Relaxed structures: In0.375Ga0.625As/In0.625Ga0.375As on InP(001)

Each layer is strained to the substrate's lattice, and an alloy is one quasirandom cell.

A superlattice of the two layers (As48Ga22In26), relaxed in r2SCAN:
96
Lattice="8.3226 0 0 0 8.3226 0 0 0 35.1418" pbc="T T T"
Ga 0.01 4.207 0.711
Ga 4.153 4.199 0.73
In 0.01 8.289 0.726
Ga 4.154 8.276 0.744
As 2.08 4.254 2.082
As 6.244 4.254 2.064
As 2.186 8.222 2.193
As 6.139 8.223 2.175
In 2.12 2.114 3.588
In 6.204 2.114 3.576
Ga 2.116 6.2 3.581
Ga 6.209 6.2 3.569
As 8.321 6.235 4.888
As 4.165 6.132 5.005
As 8.32 2.073 5.063
As 4.166 2.186 5.182
In -0.001 4.2 6.537
Ga 4.164 4.2 6.548
In -0.001 8.271 6.541
In 4.164 8.28 6.543
As 2.184 4.18 8.002
As 6.141 4.18 8.004
As 2.082 8.317 8.113
As 6.243 8.317 8.115
Ga 2.116 2.12 9.405
Ga 6.209 2.12 9.406
Ga 2.115 6.216 9.395
Ga 6.209 6.216 9.396
As 0.001 2.189 10.723
As 0.001 6.146 10.67
As 4.162 2.081 10.829
As 4.162 6.243 10.775
Ga 0 4.202 12.137
Ga 4.163 4.196 12.15
In 0 8.298 12.158
Ga 4.163 8.286 12.166
As 2.081 4.25 13.493
As 6.243 4.249 13.497
As 2.188 8.229 13.606
As 6.137 8.23 13.61
In 2.12 2.115 15.007
In 6.205 2.115 15.015
Ga 2.116 6.201 14.992
Ga 6.208 6.201 14.998
As 0.004 6.236 16.306
As 4.159 6.135 16.423
As 0.006 2.074 16.497
As 4.158 2.183 16.614
In 0.006 4.208 17.969
Ga 4.158 4.206 17.968
In 0.005 8.266 17.971
In 4.155 8.275 17.979
As 2.19 4.191 19.433
As 6.135 4.191 19.403
As 6.244 8.298 19.525
As 2.077 8.298 19.554
In 2.122 2.121 21.04
In 6.205 2.122 21
In 2.122 6.203 21.091
In 6.204 6.203 21.051
As 8.301 2.19 22.546
As 8.302 6.134 22.58
As 4.188 2.079 22.659
As 4.188 6.243 22.694
Ga 4.204 0.006 24.027
In 8.278 0.007 24.007
Ga 4.193 4.155 24.014
Ga 8.278 4.155 24.002
As 2.073 4.158 25.272
As 2.183 0.002 25.378
As 6.234 4.158 25.444
As 6.136 0.002 25.55
In 2.114 2.116 26.872
Ga 6.203 2.114 26.87
In 2.113 6.204 26.873
Ga 6.203 6.207 26.873
As 8.221 2.079 28.255
As 8.221 6.242 28.266
As 4.259 2.183 28.37
As 4.259 6.139 28.381
In 4.201 0.007 29.837
In 8.279 0.007 29.83
Ga 4.213 4.154 29.822
In 8.29 4.153 29.826
As 2.196 4.143 31.227
As 6.139 4.143 31.319
As 2.077 0.017 31.351
As 6.243 0.017 31.442
In 2.123 6.202 32.838
In 2.124 2.121 32.901
In 6.205 6.203 32.901
In 6.203 2.12 32.964
As 0.02 6.138 34.372
As 0.019 2.192 34.462
As 4.145 6.24 34.486
As 4.145 2.076 34.58
